Relaxed structures from a DFT study of these cases:
- B in place of one Si atom in the top plane of the Si-terminated C49-TiSi2(021) surface; axes a < c < b
- B in place of one Si atom 0.3 Å below the Si-terminated C49-TiSi2(021) surface; axes a < c < b
- B in place of one Si atom 5.1 Å below the Si-terminated C49-TiSi2(021) surface; axes a < c < b
- B in place of one Si atom 5.4 Å below the Si-terminated C49-TiSi2(021) surface; axes a < c < b

They can include metastable forms, forms that only their symmetry keeps from distorting, and reference structures, such as a clean host or a free molecule. Many lattices were held, and may come from another functional. Learned potentials proposed many of the starting structures, and made any amorphous part.

A slab (1 B, 47 Si and 24 Ti atoms), relaxed in rev-vdW-DF2 with the first 24 atoms held:
72
Lattice="9.3262 0 0 -3.2944 8.7249 0 0 0 25.3" pbc="T T F"
Si 5.663 0.383 5.5
Si 7.674 3.291 5.5
Si 0.358 6.2 5.5
Si 3.088 2.163 5.871
Si 5.099 5.072 5.871
Si -2.217 7.98 5.871
Ti 8.273 0.728 6.526
Ti 0.958 3.636 6.526
Ti 2.968 6.545 6.526
Ti 5.544 2.615 6.798
Ti -1.771 5.523 6.798
Ti 0.239 8.431 6.798
Si 1.403 1.179 7.454
Si 3.414 4.087 7.454
Si 5.425 6.996 7.454
Si 6.144 0.051 7.824
Si 8.154 2.959 7.824
Si 0.839 5.868 7.824
Si 4.296 1.328 8.66
Si 6.307 4.237 8.66
Si -1.009 7.145 8.66
Si 9.037 0.2 9.031
Si 1.721 3.109 9.031
Si 3.732 6.017 9.031
Ti 6.913 1.668 9.701
Ti -0.402 4.577 9.701
Ti 1.607 7.486 9.697
Ti 2.173 0.647 10.009
Ti 4.185 3.551 10.007
Ti 6.198 6.464 10.007
Si 0.048 2.116 10.637
Si 2.055 5.023 10.625
Si 4.069 7.936 10.625
Si 4.778 0.99 10.99
Si 6.792 3.901 10.988
Si -0.522 6.813 10.99
Si 2.957 2.246 11.879
Si 4.973 5.159 11.867
Si -2.34 8.074 11.879
Si 7.668 1.153 12.232
Si 0.346 4.052 12.232
Si 2.359 6.965 12.212
Ti 5.549 2.604 12.849
Ti -1.76 5.522 12.848
Ti 0.24 8.431 12.863
Ti 2.816 4.485 13.106
Ti 4.842 7.415 13.106
Ti 0.804 1.593 13.152
Si 5.99 0.152 13.823
Si 7.998 3.067 13.836
Si 0.69 5.975 13.824
Si 3.488 1.909 14.237
Si 5.522 4.779 14.202
Si -1.838 7.696 14.237
Si 3.627 6.089 14.861
Si 8.907 0.264 14.998
Si 1.615 3.207 14.998
Si 6.257 2.102 15.519
Si -1.039 5.037 15.519
Si 0.945 7.943 15.491
Ti 2.095 0.701 16.01
Ti 4.115 3.704 16.02
Ti 6.031 6.475 16.02
Ti -0.54 2.522 16.289
Ti 1.558 5.485 16.303
Ti 3.461 8.238 16.303
B 3.723 6.023 16.81
Si 6.676 3.981 17.038
Si 4.641 1.054 17.062
Si -0.63 6.92 17.062
Si 9.11 0.095 17.314
Si 1.845 3.076 17.314

A slab (1 B, 47 Si and 24 Ti atoms), relaxed in rev-vdW-DF2 with the first 24 atoms held:
72
Lattice="9.3262 0 0 -3.2944 8.7249 0 0 0 25.3" pbc="T T F"
Si 5.663 0.383 5.5
Si 7.674 3.291 5.5
Si 0.358 6.2 5.5
Si 3.088 2.163 5.871
Si 5.099 5.072 5.871
Si -2.217 7.98 5.871
Ti 8.273 0.728 6.526
Ti 0.958 3.636 6.526
Ti 2.968 6.545 6.526
Ti 5.544 2.615 6.798
Ti -1.771 5.523 6.798
Ti 0.239 8.431 6.798
Si 1.403 1.179 7.454
Si 3.414 4.087 7.454
Si 5.425 6.996 7.454
Si 6.144 0.051 7.824
Si 8.154 2.959 7.824
Si 0.839 5.868 7.824
Si 4.296 1.328 8.66
Si 6.307 4.237 8.66
Si -1.009 7.145 8.66
Si 9.037 0.2 9.031
Si 1.721 3.109 9.031
Si 3.732 6.017 9.031
Ti 6.912 1.668 9.707
Ti -0.402 4.578 9.707
Ti 1.613 7.481 9.708
Ti 2.171 0.648 9.998
Ti 4.192 3.561 10.004
Ti 6.192 6.453 10.004
Si 0.038 2.123 10.619
Si 2.066 5.022 10.643
Si 4.074 7.926 10.643
Si 4.778 1.006 10.982
Si 6.783 3.907 10.999
Si -0.538 6.808 10.982
Si 2.933 2.283 11.83
Si -2.383 8.083 11.831
Si 4.96 5.168 11.884
Si 7.66 1.146 12.224
Si 0.35 4.062 12.224
Si 2.392 6.942 12.244
Ti 0.266 8.413 12.798
Ti 5.53 2.621 12.875
Ti -1.782 5.534 12.875
Ti 0.795 1.6 13.099
Ti 2.851 4.498 13.186
Ti 4.842 7.378 13.186
Si 6.01 0.133 13.81
Si 7.979 3.081 13.812
Si 0.715 5.964 13.81
Si 3.415 1.832 14.121
Si -1.792 7.791 14.121
Si 5.47 4.815 14.28
Si 8.953 0.333 14.963
Si 1.567 3.14 14.964
Si 6.264 2.068 15.446
Si -1.006 5.042 15.446
Si 3.751 6.003 15.405
Si 1.029 7.885 15.451
Ti 2.145 0.666 15.987
Ti 4.011 3.31 15.995
Ti 6.362 6.711 15.995
Ti -0.585 2.554 16.235
Ti 1.428 5.351 16.237
Ti 3.54 8.406 16.237
B 5.164 5.026 16.499
Si 4.721 0.97 17.03
Si -0.524 6.875 17.029
Si 6.689 3.97 17.135
Si 9.15 0.196 17.302
Si 1.766 3.004 17.303

A slab (1 B, 47 Si and 24 Ti atoms), relaxed in rev-vdW-DF2 with the first 24 atoms held:
72
Lattice="9.3262 0 0 -3.2944 8.7249 0 0 0 25.3" pbc="T T F"
Si 5.663 0.383 5.5
Si 7.674 3.291 5.5
Si 0.358 6.2 5.5
Si 3.088 2.163 5.871
Si 5.099 5.072 5.871
Si -2.217 7.98 5.871
Ti 8.273 0.728 6.526
Ti 0.958 3.636 6.526
Ti 2.968 6.545 6.526
Ti 5.544 2.615 6.798
Ti -1.771 5.523 6.798
Ti 0.239 8.431 6.798
Si 1.403 1.179 7.454
Si 3.414 4.087 7.454
Si 5.425 6.996 7.454
Si 6.144 0.051 7.824
Si 8.154 2.959 7.824
Si 0.839 5.868 7.824
Si 4.296 1.328 8.66
Si 6.307 4.237 8.66
Si -1.009 7.145 8.66
Si 9.037 0.2 9.031
Si 1.721 3.109 9.031
Si 3.732 6.017 9.031
Ti 6.916 1.667 9.703
Ti -0.4 4.575 9.703
Ti 1.61 7.483 9.703
Ti 2.171 0.644 10.002
Ti 4.186 3.558 10.002
Ti 6.195 6.463 10.012
Si 0.049 2.118 10.63
Si 2.057 5.023 10.63
Si 4.069 7.932 10.631
Si 4.78 0.994 10.986
Si 6.789 3.903 10.99
Si -0.526 6.811 10.99
Si 2.943 2.264 11.838
Si 4.97 5.159 11.883
Si -2.344 8.07 11.883
Si 7.668 1.149 12.228
Si 0.345 4.06 12.234
Si 2.361 6.962 12.228
Ti 5.546 2.618 12.842
Ti 0.236 8.428 12.842
Ti -1.768 5.521 12.857
Ti 0.817 1.592 13.142
Ti 2.82 4.49 13.142
Ti 4.835 7.403 13.138
Si 5.994 0.155 13.793
Si 7.996 3.059 13.82
Si 0.69 5.981 13.821
Si 3.442 1.919 14.165
Si 5.505 4.786 14.233
Si -1.806 7.701 14.233
Si 8.951 0.263 14.997
Si 1.588 3.201 14.994
Si 3.643 6.075 14.996
Si -1.045 5.02 15.508
Si 6.252 2.107 15.582
Si 0.964 7.948 15.582
Ti 2.158 0.728 16.008
Ti 4.103 3.541 16.008
Ti 6.127 6.511 16.028
B 4.482 1.2 16.188
Ti 3.46 8.354 16.195
Ti -0.557 2.521 16.267
Ti 1.466 5.447 16.267
Si 6.668 4.006 17.048
Si -0.666 6.888 17.047
Si 9.123 0.126 17.319
Si 1.822 3.039 17.32
Si 3.832 5.963 17.319

A slab (1 B, 47 Si and 24 Ti atoms), relaxed in rev-vdW-DF2 with the first 24 atoms held:
72
Lattice="9.3262 0 0 -3.2944 8.7249 0 0 0 25.3" pbc="T T F"
Si 5.663 0.383 5.5
Si 7.674 3.291 5.5
Si 0.358 6.2 5.5
Si 3.088 2.163 5.871
Si 5.099 5.072 5.871
Si -2.217 7.98 5.871
Ti 8.273 0.728 6.526
Ti 0.958 3.636 6.526
Ti 2.968 6.545 6.526
Ti 5.544 2.615 6.798
Ti -1.771 5.523 6.798
Ti 0.239 8.431 6.798
Si 1.403 1.179 7.454
Si 3.414 4.087 7.454
Si 5.425 6.996 7.454
Si 6.144 0.051 7.824
Si 8.154 2.959 7.824
Si 0.839 5.868 7.824
Si 4.296 1.328 8.66
Si 6.307 4.237 8.66
Si -1.009 7.145 8.66
Si 9.037 0.2 9.031
Si 1.721 3.109 9.031
Si 3.732 6.017 9.031
Ti 6.914 1.668 9.717
Ti -0.394 4.565 9.695
Ti 1.622 7.481 9.695
Ti 2.172 0.642 9.999
Ti 4.193 3.549 9.998
Ti 6.198 6.466 9.999
Si 2.07 5.016 10.619
Si -0.04 2.048 10.705
Si 4.102 8.039 10.705
Si 4.797 0.977 10.973
Si 6.812 3.892 10.973
Si -0.509 6.799 10.973
Si -2.33 8.058 11.85
Si 2.968 2.237 11.859
Si 4.988 5.158 11.859
B 7.689 1.132 12.205
Si 0.379 4.027 12.207
Si 2.399 6.948 12.207
Ti 5.592 2.582 12.789
Ti -1.738 5.489 12.818
Ti 0.283 8.412 12.818
Ti 0.815 1.545 13.104
Ti 2.848 4.478 13.109
Ti 4.874 7.417 13.104
Si 6.153 0.21 13.669
Si 8.009 2.894 13.668
Si 0.718 5.951 13.779
Si 3.541 1.86 14.187
Si 5.543 4.756 14.187
Si -1.778 7.677 14.183
Si 8.979 0.24 14.96
Si 1.661 3.14 14.951
Si 3.68 6.062 14.951
Si 6.306 2.088 15.422
Si -1.007 4.964 15.405
Si 1.033 7.914 15.404
Ti 2.155 0.661 15.972
Ti 4.157 3.574 15.971
Ti 6.175 6.476 15.972
Ti -0.511 2.491 16.209
Ti 1.509 5.404 16.225
Ti 3.521 8.323 16.209
Si 4.728 1.034 16.981
Si 6.734 3.937 16.981
Si -0.57 6.842 16.953
Si 9.175 0.105 17.277
Si 1.855 3.008 17.274
Si 3.873 5.927 17.274

A slab (1 B, 47 Si and 24 Ti atoms), relaxed in rev-vdW-DF2 with the first 24 atoms held:
72
Lattice="9.3262 0 0 -3.2944 8.7249 0 0 0 25.3" pbc="T T F"
Si 5.663 0.383 5.5
Si 7.674 3.291 5.5
Si 0.358 6.2 5.5
Si 3.088 2.163 5.871
Si 5.099 5.072 5.871
Si -2.217 7.98 5.871
Ti 8.273 0.728 6.526
Ti 0.958 3.636 6.526
Ti 2.968 6.545 6.526
Ti 5.544 2.615 6.798
Ti -1.771 5.523 6.798
Ti 0.239 8.431 6.798
Si 1.403 1.179 7.454
Si 3.414 4.087 7.454
Si 5.425 6.996 7.454
Si 6.144 0.051 7.824
Si 8.154 2.959 7.824
Si 0.839 5.868 7.824
Si 4.296 1.328 8.66
Si 6.307 4.237 8.66
Si -1.009 7.145 8.66
Si 9.037 0.2 9.031
Si 1.721 3.109 9.031
Si 3.732 6.017 9.031
Ti 6.906 1.673 9.681
Ti -0.401 4.587 9.699
Ti 1.599 7.479 9.699
Ti 4.188 3.552 9.996
Ti 2.146 0.61 10.053
Ti 6.219 6.502 10.053
Si 0.053 2.097 10.612
Si 2.061 5.022 10.618
Si 4.089 7.935 10.612
Si 4.792 0.982 10.974
Si 6.806 3.895 10.974
Si -0.611 6.87 10.988
Si 2.975 2.242 11.855
Si 4.986 5.15 11.855
B -2.119 7.913 11.957
Si 7.699 1.125 12.189
Si 0.37 4.029 12.203
Si 2.393 6.955 12.203
Ti 5.579 2.59 12.824
Ti -1.747 5.501 12.818
Ti 0.268 8.416 12.818
Ti 0.846 1.495 13.048
Ti 4.932 7.406 13.048
Ti 2.841 4.484 13.102
Si 6.038 0.135 13.783
Si 8.039 3.028 13.783
Si 0.707 5.958 13.775
Si -1.877 7.745 14.027
Si 3.526 1.858 14.184
Si 5.539 4.769 14.184
Si 8.942 0.265 14.937
Si 1.638 3.134 14.929
Si 3.678 6.085 14.929
Si -1.011 4.998 15.432
Si 0.999 7.905 15.432
Si 6.293 2.097 15.469
Ti 2.135 0.641 15.927
Ti 6.186 6.501 15.927
Ti 4.144 3.582 15.962
Ti -0.513 2.502 16.234
Ti 1.513 5.401 16.225
Ti 3.51 8.321 16.234
Si 4.692 1.032 17.006
Si 6.724 3.971 17.006
Si -0.59 6.855 16.981
Si 9.193 0.092 17.25
Si 1.862 2.994 17.253
Si 3.888 5.925 17.253
